Relaxed point defects in Ga3AlO6 (P-1)

Each is one defect in a periodic cell, named by the atoms that it adds and removes. Nearby atoms may have rearranged, and its site needn't be the most stable one. Unless it was free, the lattice is the bulk crystal's, which may come from another functional.

One interstitial P atom (Al10Ga30O60P, atomic moments summing to 0.7 μB), loosely relaxed in r2SCAN:
101
Lattice="4.5004 7.4543 5.6025 7.4972 -4.6652 5.5853 9.0047 -1.3901 -5.5928" pbc="T T T"
O 7.482 -1.05 -4.253
O 10.5 -1.137 -4.17
O 12.076 -2.535 -2.152
Ga 6.061 0.601 -1.717
Ga 9.006 0.716 -1.67
O 4.521 -0.321 -1.383
O 7.55 -0.383 -1.345
O 10.422 -0.392 -1.253
O 13.607 -0.437 -1.218
Ga 10.476 -2.266 -1.067
Ga 12.027 0.466 -1.124
Ga 11.999 3.852 -1.121
Al 13.538 -2.253 -1.001
Al 7.516 -2.211 -0.998
O 13.527 -4.042 -0.367
O 6.051 1.953 -0.427
O 9.054 2.045 -0.354
O 11.96 2.067 -0.221
O 14.98 -2.094 0.347
O 6.041 -2.02 0.335
O 12.045 -2.008 0.332
O 8.942 -2.08 0.353
O 10.433 4.02 0.403
O 13.567 4.054 0.379
Al 4.658 2.086 0.744
Ga 11.996 -3.887 1.021
Al 14.971 -3.893 0.982
Ga 7.557 2.176 1.043
Al 10.506 2.237 1.057
Ga 13.512 2.235 1.11
O 4.494 0.324 1.295
O 10.526 0.361 1.32
O 7.523 0.289 1.358
O 13.496 0.309 1.367
Ga 6.003 -0.694 1.641
Ga 9.043 -0.715 1.608
Ga 15.021 -0.719 1.619
Ga 3.019 -0.748 1.653
Ga 11.993 -0.708 1.678
Ga 10.507 5.346 1.677
Ga 13.458 5.359 1.679
O 10.434 -3.529 2.107
O 13.549 -3.523 2.134
O 16.41 -3.546 2.128
O 5.939 2.496 2.095
O 9.067 2.528 2.192
O 15.089 2.525 2.17
O 11.94 2.575 2.208
P 2.998 2.597 2.366
O 5.94 -1.188 3.4
O 9.069 -1.165 3.383
O 11.943 -1.187 3.409
O 15.052 -1.112 3.42
O 7.457 4.916 3.435
O 13.43 4.855 3.433
O 17.813 -0.936 3.489
O 10.577 4.909 3.457
O 4.692 5.116 3.507
Ga 7.53 -4.084 3.901
Ga 10.527 -3.975 3.863
Ga 5.969 2.116 3.903
Ga 14.995 2.068 3.936
Ga 17.968 2.057 3.933
Ga 9.006 2.041 3.96
Ga 11.965 2.102 3.968
O 7.467 1.081 4.143
O 10.506 1.017 4.248
O 13.476 1.091 4.174
O 19.486 1.085 4.236
O 16.466 1.095 4.361
Ga 7.496 -0.804 4.487
Al 10.498 -0.81 4.549
Ga 13.506 -0.788 4.499
Ga 9.01 5.235 4.536
Al 16.463 -0.746 4.636
Al 6.059 5.295 4.647
O 7.42 -2.716 5.193
O 10.582 -2.639 5.15
O 6.034 3.431 5.23
O 8.953 3.387 5.248
O 12.036 3.433 5.253
O 14.954 3.384 5.255
O 8.972 -0.631 5.822
O 12.038 -0.684 5.862
O 15.03 -0.622 5.937
O 7.482 5.382 5.958
Ga 8.869 -2.581 6.433
Al 7.5 3.537 6.582
Al 13.473 3.56 6.593
Ga 10.498 3.585 6.656
O 7.497 1.706 6.87
O 10.505 1.732 6.915
O 13.476 1.724 6.889
O 16.496 1.701 7.03
Ga 9.011 0.676 7.241
Ga 11.985 0.655 7.247
Ga 14.964 0.717 7.25
O 8.921 3.913 7.753
O 12.066 3.91 7.768
O 10.49 -0.536 7.872
O 13.574 2.482 9.938

One interstitial P atom (Al10Ga30O60P, charge +2, atomic moments summing to 0.7 μB), loosely relaxed in r2SCAN:
101
Lattice="4.5004 7.4543 5.6025 7.4972 -4.6652 5.5853 9.0047 -1.3901 -5.5928" pbc="T T T"
O 7.45 -1.053 -4.33
O 10.5 -1.042 -4.151
P 11.219 1.713 -2.757
O 12.064 -2.596 -2.185
Ga 8.994 0.642 -1.703
Ga 6.028 0.675 -1.69
O 10.423 -0.481 -1.357
O 7.499 -0.375 -1.355
O 4.494 -0.272 -1.384
O 13.498 -0.392 -1.349
Ga 10.447 -2.345 -1.141
Al 13.527 -2.224 -1.073
Al 7.49 -2.206 -1.023
Ga 12.146 3.943 -0.933
Ga 11.944 0.209 -0.604
O 13.494 -4.023 -0.386
O 9.11 2.037 -0.415
O 6.02 1.991 -0.345
O 12.025 2.03 -0.227
O 8.958 -2.1 0.321
O 14.947 -2.059 0.293
O 6.026 -1.987 0.304
O 12.041 -1.937 0.291
O 10.496 4.009 0.259
O 13.578 4.097 0.396
Ga 11.964 -3.903 1.021
Al 14.88 -3.872 0.952
Ga 7.574 2.144 1.045
Al 4.625 2.227 0.982
Al 10.556 2.217 1.029
Ga 13.542 2.23 1.136
O 10.637 0.287 1.212
O 13.445 0.245 1.333
O 7.579 0.268 1.348
O 4.495 0.418 1.35
Ga 9.082 -0.758 1.591
Ga 15.001 -0.755 1.618
Ga 5.998 -0.634 1.595
Ga 10.51 5.329 1.645
Ga 3.024 -0.659 1.654
Ga 13.463 5.443 1.682
Ga 12.023 -0.856 1.822
O 16.232 -3.556 2.113
O 7.564 -3.513 2.149
O 10.441 -3.485 2.144
O 13.477 -3.475 2.13
O 6.071 2.536 2.128
O 9.128 2.513 2.131
O 15.09 2.521 2.195
O 11.953 2.568 2.196
O 3.671 2.974 2.429
O 18.286 -1.393 3.124
O 5.928 -1.165 3.349
O 9.096 -1.147 3.389
O 15.088 -1.143 3.425
O 13.385 4.841 3.396
O 7.456 4.923 3.449
O 10.547 4.895 3.421
O 11.933 -1.261 3.536
O 4.641 5.086 3.497
Ga 7.529 -4.028 3.888
Ga 15.051 1.984 3.942
Ga 9 2.079 3.911
Ga 17.99 2.111 3.902
Ga 5.911 2.151 3.914
Ga 10.512 -3.88 3.953
Ga 11.984 2.102 3.967
O 10.501 1.035 4.227
O 16.573 0.957 4.203
O 7.451 1.124 4.17
O 13.493 1.059 4.164
Ga 7.468 -0.768 4.425
Ga 9.007 5.281 4.541
Al 10.489 -0.779 4.616
Ga 13.525 -0.801 4.582
Al 6.069 5.32 4.631
Al 16.427 -0.803 4.68
O 7.404 -2.657 5.167
O 8.949 3.392 5.246
O 12.031 3.437 5.247
O 14.986 3.336 5.25
O 6.013 3.46 5.257
O 10.516 -2.583 5.355
O 8.993 -0.562 5.825
O 12.02 -0.608 5.929
O 15.064 -0.616 5.943
O 7.473 5.438 5.964
Ga 8.785 -2.508 6.48
Al 7.488 3.606 6.576
Ga 10.515 3.629 6.633
Al 13.481 3.577 6.604
O 10.565 1.734 6.925
O 16.505 1.668 6.941
O 7.442 1.754 6.92
O 13.516 1.75 6.905
Ga 8.998 0.87 6.985
Ga 12.051 0.7 7.273
Ga 14.982 0.716 7.276
O 8.937 3.91 7.719
O 10.478 2.478 9.755
O 13.556 2.508 9.92

One interstitial P atom (Al10Ga30O60P, charge +4, atomic moments summing to 0.7 μB), loosely relaxed in r2SCAN:
101
Lattice="4.5004 7.4543 5.6025 7.4972 -4.6652 5.5853 9.0047 -1.3901 -5.5928" pbc="T T T"
O 7.58 -1.068 -4.302
O 8.987 -2.48 -2.208
O 12.063 -2.414 -2.02
Ga 12 0.661 -1.673
Ga 5.883 0.657 -1.606
Ga 8.916 0.735 -1.627
O 10.447 -0.262 -1.41
O 7.426 -0.314 -1.291
O 13.505 -0.322 -1.266
O 4.237 -0.274 -1.193
Al 7.53 -2.136 -1.029
Ga 10.466 -2.126 -0.982
Ga 12.015 3.845 -1.049
Al 13.524 -2.147 -0.935
O 13.548 -4.039 -0.357
O 5.852 2.02 -0.315
O 9.014 2.05 -0.316
O 12.006 1.999 -0.347
P 3 0.004 0
O 14.949 -2.1 0.349
O 5.98 -2.002 0.341
O 8.954 -2.01 0.349
O 10.491 4.021 0.325
O 13.653 4.052 0.324
O 12.039 -1.984 0.396
Ga 12.037 -3.921 0.975
Al 14.973 -3.912 1.021
Al 10.496 2.231 0.987
Ga 13.495 2.203 0.999
Al 4.489 2.248 1.06
Ga 7.49 2.228 1.059
O 1.763 0.281 1.194
O 4.234 0.319 1.172
O 16.482 0.127 1.366
O 7.416 0.339 1.422
O 10.472 0.412 1.353
O 13.564 0.337 1.461
Ga 5.851 -0.626 1.61
Ga 8.957 -0.612 1.577
Ga 11.988 -0.579 1.611
Ga 10.591 5.336 1.635
Ga 13.623 5.415 1.616
Ga 14.961 -0.856 1.719
O 10.439 -3.635 2.013
O 9.049 2.621 2.139
O 11.975 2.622 2.101
O 13.517 -3.567 2.2
O 16.411 -3.516 2.158
O 5.899 2.507 2.173
O 3.043 2.598 2.156
O 15.237 2.59 2.155
Ga 10.469 -2.627 3.424
O 9.183 -1.176 3.423
O 11.762 -1.184 3.44
O 5.878 -1.103 3.39
O 7.458 4.865 3.445
O 10.593 4.922 3.436
O 4.601 4.958 3.43
O 15.027 -1.217 3.493
O 17.954 -1.215 3.454
Ga 5.986 2.047 3.942
Ga 8.963 2.181 3.884
Ga 12.042 2.26 3.875
Ga 7.645 -4.031 3.973
Ga 15.014 1.985 3.985
Ga 18.043 2.02 4.015
O 13.439 1.067 4.131
O 16.53 0.994 4.24
O 7.531 1.067 4.213
O 10.52 1.279 4.229
Ga 7.447 -0.827 4.52
Al 6.012 5.215 4.542
Ga 9.047 5.225 4.464
Ga 13.508 -0.798 4.596
Al 16.507 -0.825 4.607
Al 10.499 -0.376 4.693
O 7.518 -2.656 5.242
O 14.963 3.39 5.199
O 12.054 3.505 5.244
O 10.515 -2.985 5.265
O 6.119 3.419 5.264
O 8.899 3.42 5.301
O 9.1 -0.623 5.885
O 11.879 -0.622 5.923
O 14.998 -0.592 5.939
O 7.483 5.781 5.921
Al 7.5 3.173 6.494
Al 13.479 3.552 6.529
Ga 8.952 -2.429 6.721
Ga 10.55 3.624 6.666
O 13.498 1.727 6.857
O 10.466 1.73 6.974
O 16.557 1.669 7.004
Ga 12.011 0.75 7.245
Ga 9.034 0.615 7.303
Ga 15.004 0.746 7.266
O 12.12 3.898 7.796
O 8.812 3.974 7.762
Ga 7.521 5.424 7.763
O 10.58 2.46 9.765
O 13.763 2.478 10.015

One interstitial Ni atom (Al10Ga30NiO60, charge +2), loosely relaxed in r2SCAN:
101
Lattice="4.5004 7.4543 5.6025 7.4972 -4.6652 5.5853 9.0047 -1.3901 -5.5928" pbc="T T T"
O 7.481 -1.048 -4.277
O 12.089 -2.564 -2.167
O 8.965 -2.516 -2.183
Ga 6.029 0.649 -1.684
Ga 9.024 0.719 -1.682
Ga 12.099 0.679 -1.581
O 10.558 -0.274 -1.46
O 4.461 -0.323 -1.447
O 13.537 -0.413 -1.251
O 7.542 -0.331 -1.347
Ga 10.53 -2.173 -1.076
Al 7.547 -2.158 -1.023
Al 13.516 -2.228 -0.99
Ga 11.911 3.929 -1.015
O 13.53 -4.021 -0.357
O 5.97 1.971 -0.353
O 9.077 2.045 -0.369
O 11.994 2.054 -0.331
O 14.993 -2.064 0.349
O 6.074 -1.959 0.347
O 8.99 -2.019 0.321
O 12.048 -2.008 0.324
O 10.444 4.036 0.349
O 13.549 4.108 0.327
Al 4.548 2.084 0.909
Ga 11.99 -3.87 1.039
Al 14.974 -3.884 0.988
Ga 7.609 2.151 0.996
Al 10.524 2.195 0.997
Ga 13.514 2.221 1.078
O 4.484 0.294 1.279
O 10.524 0.357 1.312
O 1.557 0.335 1.413
O 7.575 0.281 1.38
O 13.517 0.32 1.402
Ga 12.003 -0.687 1.643
Ga 3.027 -0.759 1.653
Ga 9.073 -0.728 1.666
Ga 15.007 -0.724 1.653
Ga 6.025 -0.628 1.679
Ga 10.497 5.359 1.665
Ga 13.496 5.428 1.663
O 7.559 -3.503 2.133
O 10.432 -3.471 2.131
O 13.554 -3.528 2.146
O 16.464 -3.541 2.111
O 11.95 2.594 2.142
O 6.059 2.245 2.18
O 9.102 2.559 2.158
O 15.081 2.613 2.158
O 3.581 2.783 2.36
Ni 5.243 3.724 2.78
O 6.905 4.654 3.197
O 11.939 -1.189 3.408
O 15.07 -1.179 3.423
O 5.956 -1.142 3.426
O 17.915 -1.145 3.409
O 4.444 5.209 3.385
O 9.107 -1.185 3.453
O 10.558 4.953 3.457
Ga 7.492 -4.015 3.881
Ga 10.485 -3.899 3.902
Ga 9.077 2.093 3.922
Ga 12.014 2.14 3.913
Ga 15.019 2.102 3.921
Ga 17.949 2.145 3.899
Ga 6.063 1.925 4.138
O 13.505 1.099 4.169
O 19.447 1.134 4.18
O 7.614 1.036 4.267
O 10.556 1.056 4.265
O 16.498 1.059 4.255
Ga 7.521 -0.846 4.519
Ga 13.506 -0.805 4.487
Al 10.54 -0.777 4.584
Al 16.495 -0.782 4.568
Ga 9.109 5.324 4.664
Al 5.965 5.37 4.656
O 7.45 -2.689 5.216
O 14.975 3.422 5.243
O 8.919 3.461 5.193
O 12.026 3.477 5.222
O 10.553 -2.63 5.302
O 6 3.43 5.276
O 7.462 5.433 5.848
O 12.013 -0.622 5.889
O 15.02 -0.643 5.895
O 9.098 -0.653 5.966
Ga 8.921 -2.512 6.51
Al 7.474 3.583 6.573
Al 13.505 3.645 6.559
Ga 10.493 3.654 6.647
O 13.482 1.831 6.826
O 7.459 1.752 6.899
O 10.395 1.775 6.896
Ga 11.947 0.889 7.02
O 16.455 1.683 7.033
Ga 8.937 0.712 7.239
Ga 14.914 0.727 7.151
O 8.904 3.999 7.706
O 13.529 2.497 9.865

One interstitial Ni atom (Al10Ga30NiO60, charge +4), loosely relaxed in r2SCAN:
101
Lattice="4.5004 7.4543 5.6025 7.4972 -4.6652 5.5853 9.0047 -1.3901 -5.5928" pbc="T T T"
O 7.483 -1.013 -4.216
O 10.547 -1.06 -4.126
O 12.027 -2.607 -2.104
Ga 5.985 0.748 -1.7
Ga 9.029 0.821 -1.716
Ga 12.008 0.619 -1.638
O 10.453 -0.335 -1.466
O 13.515 -0.384 -1.377
O 4.54 -0.348 -1.376
O 7.524 -0.188 -1.363
Ga 10.519 -2.199 -0.977
Al 13.503 -2.214 -0.988
Ga 11.957 3.907 -0.971
Al 7.499 -1.856 -0.887
O 11.945 1.985 -0.393
O 9.037 2.085 -0.365
O 13.516 -4.02 -0.325
O 5.908 2.011 -0.311
O 6.083 -2.018 0.313
O 8.899 -2.024 0.339
O 12.009 -1.995 0.348
O 14.976 -2.045 0.317
O 10.445 4.032 0.354
O 13.555 4.067 0.411
Al 4.491 1.86 0.893
Al 10.46 2.157 0.932
Al 14.99 -3.849 0.981
Ga 13.541 2.142 0.984
Ga 7.527 2.228 1.043
Ga 12.002 -3.86 1.056
O 10.479 0.336 1.27
O 4.467 0.188 1.365
O 7.453 0.341 1.378
O 13.533 0.278 1.382
Ga 15.053 -0.726 1.624
Ga 8.993 -0.65 1.648
Ga 10.493 5.388 1.625
Ga 13.492 5.442 1.645
Ga 2.966 -0.825 1.718
Ga 6.005 -0.751 1.699
Ga 11.986 -0.647 1.662
O 11.931 2.475 1.985
O 13.556 -3.461 2.142
O 16.465 -3.456 2.098
O 3.208 2.65 2.148
O 5.79 2.65 2.147
O 10.422 -3.563 2.173
O 7.553 -3.484 2.174
O 9.079 2.521 2.181
O 15.031 2.492 2.207
O 5.931 -1.213 3.441
O 11.935 -1.201 3.411
O 9.063 -1.121 3.411
O 15.073 -1.132 3.42
O 17.963 -1.108 3.393
O 7.415 4.925 3.428
Ga 12.026 3.303 3.501
O 10.705 4.804 3.457
O 13.287 4.807 3.456
O 4.563 4.963 3.628
Ga 7.502 -4.028 3.928
Ga 10.495 -4.025 3.939
Ga 9.083 2.042 3.963
Ga 5.999 2.06 3.975
Ga 14.934 2.055 3.988
Ga 17.94 2.112 3.974
O 7.521 1.078 4.144
O 19.46 1.107 4.216
O 10.639 1.069 4.319
O 13.307 1.147 4.263
O 16.455 1.068 4.306
Ga 13.517 -0.814 4.439
Ga 7.485 -0.817 4.526
Al 10.486 -0.823 4.515
Al 16.512 -0.754 4.564
Ga 8.966 5.219 4.567
Al 6.034 5.287 4.678
O 7.477 -2.681 5.239
O 10.586 -2.651 5.249
O 12.024 3.211 5.346
O 6.052 3.411 5.254
O 9.006 3.391 5.267
O 14.889 3.408 5.292
Ni 11.994 1.385 5.589
O 11.965 -0.442 5.836
O 9.094 -0.629 5.895
O 14.99 -0.614 5.923
O 7.458 5.36 5.974
Ga 8.971 -2.471 6.565
Al 7.478 3.531 6.63
Ga 10.474 3.587 6.748
Al 13.5 3.595 6.672
O 10.687 1.617 6.926
O 7.534 1.708 6.885
O 13.345 1.694 6.869
O 16.467 1.7 7.043
Ga 9.053 0.72 7.204
Ga 14.909 0.73 7.229
Ga 11.968 -0.496 7.68
O 8.92 3.904 7.77
O 13.51 2.442 9.922

One interstitial Ni atom (Al10Ga30NiO60), loosely relaxed in r2SCAN:
101
Lattice="4.5004 7.4543 5.6025 7.4972 -4.6652 5.5853 9.0047 -1.3901 -5.5928" pbc="T T T"
O 7.476 -1.06 -4.307
O 12.085 -2.514 -2.18
Ga 6.052 0.655 -1.687
Ga 9.032 0.725 -1.693
Ga 12.042 0.586 -1.531
O 10.488 -0.352 -1.35
O 4.513 -0.306 -1.433
O 13.571 -0.367 -1.297
O 7.551 -0.346 -1.348
Ga 10.5 -2.23 -1.082
Al 7.529 -2.184 -1.029
Al 13.53 -2.204 -1.024
Ga 12.047 3.892 -1.007
O 13.538 -4.023 -0.391
O 5.984 1.996 -0.374
O 9.065 2.064 -0.378
O 12.006 1.997 -0.257
O 8.969 -2.061 0.322
O 14.976 -2.064 0.321
O 6.057 -2.004 0.304
O 12.055 -2.012 0.315
O 10.478 4.015 0.346
O 13.562 4.065 0.343
Al 4.549 2.142 0.936
Ga 12.004 -3.874 1.031
Al 14.973 -3.893 0.95
Ga 7.529 2.191 1.034
Al 10.518 2.195 1.007
Ga 13.521 2.204 1.081
O 4.533 0.31 1.238
O 10.511 0.355 1.312
O 1.5 0.289 1.351
O 7.535 0.305 1.356
O 13.521 0.302 1.392
Ga 3.032 -0.68 1.631
Ga 6.016 -0.681 1.62
Ga 9.039 -0.716 1.602
Ga 11.997 -0.682 1.633
Ga 15.021 -0.734 1.629
Ga 13.478 5.396 1.65
Ga 10.51 5.344 1.654
O 16.391 -3.58 2.098
O 7.573 -3.504 2.142
O 10.435 -3.53 2.116
O 13.561 -3.524 2.133
O 3.161 2.268 2.148
O 5.957 2.524 2.121
O 9.08 2.553 2.146
O 11.946 2.562 2.173
O 15.079 2.559 2.165
O 5.941 -1.162 3.383
O 9.073 -1.168 3.376
O 11.94 -1.163 3.398
O 15.067 -1.137 3.422
O 17.876 -0.906 3.399
O 7.452 4.91 3.415
O 10.579 4.919 3.433
O 13.445 4.898 3.406
O 4.616 4.958 3.454
Ga 7.538 -4.006 3.898
Ga 10.505 -3.955 3.896
Ga 5.999 2.128 3.915
Ga 9.023 2.073 3.91
Ga 11.981 2.106 3.944
Ga 15.008 2.066 3.926
Ga 17.99 2.08 3.913
O 10.51 1.037 4.236
O 7.498 1.092 4.159
O 13.486 1.084 4.191
O 16.496 1.074 4.295
Ga 7.499 -0.809 4.468
Al 10.504 -0.804 4.54
Ga 13.492 -0.805 4.508
Ga 9.009 5.264 4.52
Al 16.476 -0.757 4.607
Al 6.04 5.282 4.598
O 7.456 -2.672 5.203
O 10.537 -2.624 5.201
O 8.965 3.399 5.233
O 14.963 3.392 5.241
O 6.043 3.455 5.227
O 12.053 3.45 5.224
O 9.016 -0.599 5.804
O 11.955 -0.677 5.923
O 15.035 -0.607 5.915
O 7.479 5.417 5.939
Ga 8.966 -2.506 6.555
Al 7.489 3.6 6.57
Ga 10.521 3.622 6.628
Al 13.489 3.572 6.576
O 10.536 1.746 6.902
O 13.463 1.731 6.898
O 7.45 1.764 6.853
O 16.5 1.692 6.973
Ga 8.981 0.816 7.078
Ga 11.983 0.656 7.243
Ga 14.962 0.728 7.234
O 8.936 3.913 7.724
Ni 9.748 -0.961 8.337
O 13.538 2.447 9.848
O 10.511 2.489 9.781

One interstitial Ni atom (Al10Ga30NiO60, charge +1, atomic moments summing to 1 μB), loosely relaxed in r2SCAN:
101
Lattice="4.5004 7.4543 5.6025 7.4972 -4.6652 5.5853 9.0047 -1.3901 -5.5928" pbc="T T T"
O 7.53 -1.031 -4.259
O 12.104 -2.546 -2.166
Ga 6.039 0.667 -1.671
Ga 9.013 0.664 -1.612
Ga 12.06 0.538 -1.531
O 4.511 -0.31 -1.424
O 7.527 -0.364 -1.345
O 10.499 -0.378 -1.344
O 13.595 -0.387 -1.299
Ga 10.514 -2.252 -1.073
Al 7.523 -2.201 -1.021
Al 13.549 -2.216 -1.012
Ga 12.021 3.935 -1.006
O 13.567 -4.016 -0.366
O 5.98 2.003 -0.359
O 11.971 2.015 -0.358
O 9.061 2.072 -0.38
O 8.971 -2.056 0.328
O 15.016 -2.064 0.345
O 6.052 -2 0.305
O 12.074 -2.012 0.324
O 10.48 4.035 0.338
O 13.544 4.063 0.319
Ga 12.032 -3.866 1.037
Al 15.014 -3.871 0.978
Al 4.544 2.146 0.964
Ga 7.521 2.2 1.042
Al 10.505 2.2 0.987
Ga 13.511 2.2 1.045
O 4.532 0.315 1.272
O 10.503 0.357 1.304
O 1.524 0.242 1.373
O 7.542 0.309 1.359
O 13.504 0.309 1.363
Ga 3.06 -0.73 1.642
Ga 6.026 -0.681 1.629
Ga 9.039 -0.722 1.624
Ga 11.987 -0.682 1.639
Ga 15.006 -0.712 1.633
Ga 10.544 5.366 1.656
Ga 13.496 5.355 1.663
O 7.577 -3.499 2.132
O 10.452 -3.516 2.113
O 5.951 2.532 2.132
O 9.078 2.565 2.138
O 11.944 2.556 2.132
O 15.06 2.573 2.149
O 13.604 -3.512 2.151
O 16.539 -3.52 2.157
O 3.129 2.309 2.187
Ni 18.307 -2.546 2.687
O 5.966 -1.172 3.397
O 9.082 -1.164 3.403
O 11.943 -1.156 3.406
O 15.07 -1.123 3.419
O 17.887 -0.899 3.383
O 4.531 4.932 3.42
O 7.435 4.92 3.403
O 10.58 4.902 3.429
O 13.449 4.879 3.42
Ga 7.515 -3.998 3.878
Ga 10.499 -3.984 3.876
Ga 6.014 2.118 3.917
Ga 9.036 2.089 3.9
Ga 11.989 2.118 3.916
Ga 15 2.078 3.912
Ga 17.973 2.118 3.915
O 7.518 1.099 4.171
O 10.518 1.052 4.241
O 13.484 1.088 4.185
O 16.491 1.093 4.288
Ga 7.513 -0.789 4.485
Ga 13.495 -0.8 4.511
Ga 9.004 5.258 4.512
Al 10.518 -0.785 4.55
Al 16.47 -0.732 4.605
Al 6.007 5.273 4.567
O 7.47 -2.677 5.219
O 10.55 -2.644 5.197
O 8.965 3.399 5.233
O 12.052 3.442 5.224
O 14.974 3.388 5.247
O 6.024 3.46 5.21
O 11.942 -0.678 5.941
O 9.049 -0.596 5.852
O 15.036 -0.599 5.911
O 7.472 5.412 5.919
Ga 9.008 -2.634 6.414
Al 7.478 3.617 6.561
Ga 10.519 3.627 6.621
Al 13.503 3.582 6.571
O 7.428 1.787 6.849
O 10.548 1.742 6.931
O 13.497 1.747 6.901
O 16.533 1.707 6.979
Ga 8.97 0.88 7.06
Ga 12.028 0.687 7.214
Ga 14.999 0.739 7.223
O 8.932 3.922 7.718
O 13.51 2.447 9.842
O 10.489 2.519 9.794

One interstitial Ni atom (Al10Ga30NiO60, charge +3, atomic moments summing to 1 μB), loosely relaxed in r2SCAN:
101
Lattice="4.5004 7.4543 5.6025 7.4972 -4.6652 5.5853 9.0047 -1.3901 -5.5928" pbc="T T T"
O 7.484 -1.041 -4.213
O 10.522 -1.062 -4.132
O 12.037 -2.595 -2.129
Ga 12.015 0.649 -1.686
Ga 6.029 0.672 -1.675
Ga 9.008 0.754 -1.69
O 10.477 -0.339 -1.461
O 4.551 -0.366 -1.356
O 13.514 -0.358 -1.378
O 7.543 -0.32 -1.352
Ga 10.505 -2.214 -1.001
Al 13.5 -2.201 -0.996
Ga 11.96 3.899 -0.958
Al 7.5 -2.043 -0.879
O 5.94 1.994 -0.352
O 11.929 1.99 -0.406
O 9.008 2.08 -0.384
O 13.528 -4.02 -0.326
O 12.017 -2.006 0.338
O 14.965 -2.046 0.319
O 10.424 4.033 0.348
O 6.053 -2.002 0.354
O 8.944 -2.022 0.364
O 13.567 4.064 0.418
Al 4.494 2.038 0.883
Al 10.439 2.172 0.919
Al 14.994 -3.864 0.991
Ga 7.484 2.246 1.042
Ga 13.537 2.153 0.97
Ga 12.015 -3.873 1.07
O 10.46 0.359 1.264
O 4.449 0.313 1.352
O 13.51 0.298 1.37
O 7.443 0.355 1.357
Ga 15.023 -0.711 1.603
Ga 8.972 -0.632 1.63
Ga 11.963 -0.635 1.616
Ga 2.986 -0.764 1.691
Ga 5.962 -0.679 1.677
Ga 10.505 5.344 1.681
Ga 13.485 5.406 1.696
O 11.918 2.523 1.94
O 16.457 -3.469 2.123
O 3.159 2.726 2.139
O 5.821 2.692 2.13
O 10.437 -3.593 2.188
O 7.564 -3.518 2.212
O 13.571 -3.496 2.165
O 9.056 2.528 2.164
O 15.042 2.48 2.194
O 5.916 -1.18 3.421
O 11.926 -1.158 3.375
O 9.052 -1.085 3.4
O 15.053 -1.076 3.406
O 17.951 -1.091 3.402
O 7.439 4.916 3.441
O 13.334 4.722 3.465
O 10.677 4.75 3.474
Ga 12.125 2.974 3.59
O 4.575 4.915 3.666
Ga 5.989 2.102 3.923
Ga 9.059 2.057 3.948
Ga 7.527 -4.039 3.972
Ga 10.518 -4.044 3.959
Ga 14.985 2.073 3.975
Ga 17.968 2.096 3.996
O 7.501 1.093 4.139
O 19.484 1.091 4.227
O 13.283 1.278 4.207
O 10.649 1.124 4.299
O 16.473 1.07 4.314
Ga 13.492 -0.821 4.427
Ga 7.473 -0.805 4.515
Al 10.485 -0.822 4.5
Al 16.497 -0.756 4.561
Ga 9.01 5.2 4.565
Al 6.054 5.271 4.685
O 10.545 -2.653 5.223
O 7.472 -2.67 5.25
O 6.07 3.412 5.257
O 9.021 3.363 5.3
O 14.917 3.386 5.313
O 12.028 3.41 5.375
Ni 11.994 1.39 5.593
O 11.961 -0.632 5.817
O 9.071 -0.608 5.877
O 14.97 -0.584 5.89
O 7.486 5.364 5.989
Ga 8.985 -2.461 6.589
Al 7.492 3.535 6.629
Al 13.504 3.6 6.69
Ga 10.497 3.603 6.765
O 7.513 1.709 6.876
O 13.339 1.651 6.89
O 10.703 1.5 6.982
O 16.488 1.683 7.051
Ga 8.999 0.705 7.213
Ga 14.93 0.719 7.242
Ga 11.857 -0.178 7.596
O 8.935 3.852 7.785
O 13.529 2.418 9.924
